Relaxed crystal structures

OsGa2 (Fddd), relaxed in r2SCAN+rVV10:
{"group": "Fddd", "origin": 2, "cell": {"a": 4.703, "b": 8.218, "c": 8.691}, "sites": [["Os", "8a", 0.125, 0.125, 0.125], ["Ga", "16f", 0.125, 0.4578, 0.125]]}

ThGa2 (I41/amd), relaxed in r2SCAN+rVV10:
{"group": "I4_1/amd", "origin": 1, "cell": {"a": 4.246, "c": 14.598}, "sites": [["Th", "4a", 0, 0, 0], ["Ga", "8e", 0, 0, 0.4167]]}

BaPtGa (P213), relaxed in r2SCAN+rVV10:
{"group": "P2_13", "cell": {"a": 6.833}, "sites": [["Ba", "4a", 0.1531, 0.1531, 0.1531], ["Pt", "4a", 0.4167, 0.4167, 0.4167], ["Ga", "4a", 0.8486, 0.8486, 0.8486]]}

BaPtGa (P213), relaxed in PBEsol:
{"group": "P2_13", "cell": {"a": 6.81}, "sites": [["Ba", "4a", 0.1555, 0.1555, 0.1555], ["Pt", "4a", 0.4192, 0.4192, 0.4192], ["Ga", "4a", 0.8489, 0.8489, 0.8489]]}

GaThTe (P4/nmm), relaxed in r2SCAN+rVV10:
{"group": "P4/nmm", "origin": 2, "cell": {"a": 4.275, "c": 8.942}, "sites": [["Ga", "2a", 0.75, 0.25, 0], ["Th", "2c", 0.25, 0.25, 0.2599], ["Te", "2c", 0.25, 0.25, 0.6327]]}

Pt2Ga3 (P-3m1), relaxed in r2SCAN+rVV10:
{"group": "P-3m1", "cell": {"a": 4.225, "c": 5.231}, "sites": [["Pt", "2d", "1/3", "2/3", 0.1651], ["Ga", "1a", 0, 0, 0], ["Ga", "2d", "1/3", "2/3", 0.643]]}

CsIr2Pt2Ga4 (P4/mmm), relaxed in r2SCAN+rVV10:
{"group": "P4/mmm", "cell": {"a": 4.083, "c": 10.741}, "sites": [["Cs", "1b", 0, 0, 0.5], ["Ir", "1a", 0, 0, 0], ["Ir", "1c", 0.5, 0.5, 0], ["Ga", "4i", 0, 0.5, 0.1534], ["Pt", "2h", 0.5, 0.5, 0.2863]]}

GaZrTe (P4/nmm), relaxed in r2SCAN+rVV10:
{"group": "P4/nmm", "origin": 2, "cell": {"a": 3.86, "c": 8.744}, "sites": [["Ga", "2a", 0.75, 0.25, 0], ["Zr", "2c", 0.25, 0.25, 0.2548], ["Te", "2c", 0.25, 0.25, 0.6271]]}

Zr2Ga2SiTe (Cmcm), relaxed in r2SCAN+rVV10:
{"group": "Cmcm", "cell": {"a": 3.84, "b": 32.271, "c": 3.778}, "sites": [["Zr", "4c", 0, 0.0425, 0.25], ["Zr", "4c", 0, 0.3185, 0.25], ["Si", "4c", 0, 0.4736, 0.25], ["Ga", "4c", 0, 0.6131, 0.25], ["Ga", "4c", 0, 0.8878, 0.25], ["Te", "4c", 0, 0.2146, 0.25]]}

Zr2Ga2SiTe (Cmcm), relaxed in r2SCAN+rVV10:
{"group": "Cmcm", "cell": {"a": 3.833, "b": 32.1, "c": 3.824}, "sites": [["Zr", "4c", 0, 0.0466, 0.25], ["Zr", "4c", 0, 0.3188, 0.25], ["Ga", "4c", 0, 0.4747, 0.25], ["Si", "4c", 0, 0.6139, 0.25], ["Ga", "4c", 0, 0.8867, 0.25], ["Te", "4c", 0, 0.2148, 0.25]]}

Zr2Ga3Te (Cmcm), relaxed in r2SCAN+rVV10:
{"group": "Cmcm", "cell": {"a": 3.943, "b": 31.256, "c": 3.874}, "sites": [["Zr", "4c", 0, 0.0408, 0.25], ["Zr", "4c", 0, 0.3176, 0.25], ["Ga", "4c", 0, 0.4689, 0.25], ["Ga", "4c", 0, 0.6109, 0.25], ["Ga", "4c", 0, 0.8883, 0.25], ["Te", "4c", 0, 0.2134, 0.25]]}

Zr2Ga2SiTe (Cmcm), relaxed in r2SCAN+rVV10:
{"group": "Cmcm", "cell": {"a": 3.883, "b": 31.017, "c": 3.827}, "sites": [["Zr", "4c", 0, 0.0457, 0.25], ["Zr", "4c", 0, 0.1797, 0.25], ["Si", "4c", 0, 0.4731, 0.25], ["Ga", "4c", 0, 0.6133, 0.25], ["Ga", "4c", 0, 0.8875, 0.25], ["Te", "4c", 0, 0.2844, 0.25]]}

CsPt4Ga4 (I4/m), relaxed in r2SCAN+rVV10:
{"group": "I4/m", "cell": {"a": 8.978, "c": 4.542}, "sites": [["Cs", "2b", 0, 0, 0.5], ["Pt", "8h", 0.1741, 0.3108, 0], ["Ga", "8h", 0.3747, 0.0975, 0]]}

Ba2IrPtGa2 (P21), relaxed in r2SCAN+rVV10:
{"group": "P2_1", "cell": {"a": 6.816, "b": 6.792, "c": 6.794, "beta": 89.41}, "sites": [["Ba", "2a", 0.1515, 0.153, 0.9042], ["Ba", "2a", 0.6608, 0.3421, 0.5925], ["Pt", "2a", 0.4165, 0.4161, 0.1654], ["Ir", "2a", 0.9194, 0.0829, 0.3301], ["Ga", "2a", 0.8533, 0.849, 0.5947], ["Ga", "2a", 0.345, 0.649, 0.8959]]}

Ba2IrPtGa2 (P21), relaxed in r2SCAN:
{"group": "P2_1", "cell": {"a": 6.857, "b": 6.832, "c": 6.833, "beta": 89.42}, "sites": [["Ba", "2a", 0.1529, 0.153, 0.9058], ["Ba", "2a", 0.6623, 0.339, 0.591], ["Pt", "2a", 0.4159, 0.414, 0.1648], ["Ir", "2a", 0.9182, 0.0822, 0.3311], ["Ga", "2a", 0.8543, 0.848, 0.5953], ["Ga", "2a", 0.3454, 0.6468, 0.8951]]}

KPt4Ga4 (I4/m), relaxed in r2SCAN+rVV10:
{"group": "I4/m", "cell": {"a": 8.696, "c": 4.657}, "sites": [["K", "2b", 0, 0, 0.5], ["Pt", "8h", 0.173, 0.3154, 0], ["Ga", "8h", 0.3862, 0.112, 0]]}

GaHfTe (P4/nmm), relaxed in r2SCAN+rVV10:
{"group": "P4/nmm", "origin": 2, "cell": {"a": 3.826, "c": 8.671}, "sites": [["Ga", "2a", 0.75, 0.25, 0], ["Hf", "2c", 0.25, 0.25, 0.2535], ["Te", "2c", 0.25, 0.25, 0.6247]]}

Ba2IrPtGa2 (P21/m), relaxed in r2SCAN+rVV10:
{"group": "P2_1/m", "cell": {"a": 7.813, "b": 4.351, "c": 8.841, "beta": 84.08}, "sites": [["Ba", "2e", -0.0251, 0.25, 0.6835], ["Ba", "2e", 0.5227, 0.25, 0.8078], ["Pt", "2e", 0.3696, 0.25, 0.4762], ["Ir", "2e", 0.81, 0.25, 0.114], ["Ga", "2e", 0.1324, 0.25, 0.0197], ["Ga", "2e", 0.6969, 0.25, 0.3926]]}

Ba2IrPtGa2 (P4mm), relaxed in r2SCAN+rVV10:
{"group": "P4mm", "cell": {"a": 4.498, "c": 7.276}, "sites": [["Ga", "2c", 0.5, 0, 0], ["Ir", "1a", 0, 0, 0.1553], ["Pt", "1b", 0.5, 0.5, 0.821], ["Ba", "1b", 0.5, 0.5, 0.3429], ["Ba", "1a", 0, 0, 0.6493]]}

Ba2IrPtGa2 (P-6m2), relaxed in r2SCAN+rVV10:
{"group": "P-6m2", "cell": {"a": 4.305, "c": 9.678}, "sites": [["Ba", "2g", 0, 0, 0.2434], ["Ir", "1c", "1/3", "2/3", 0], ["Ga", "1e", "2/3", "1/3", 0], ["Ga", "1d", "1/3", "2/3", 0.5], ["Pt", "1f", "2/3", "1/3", 0.5]]}
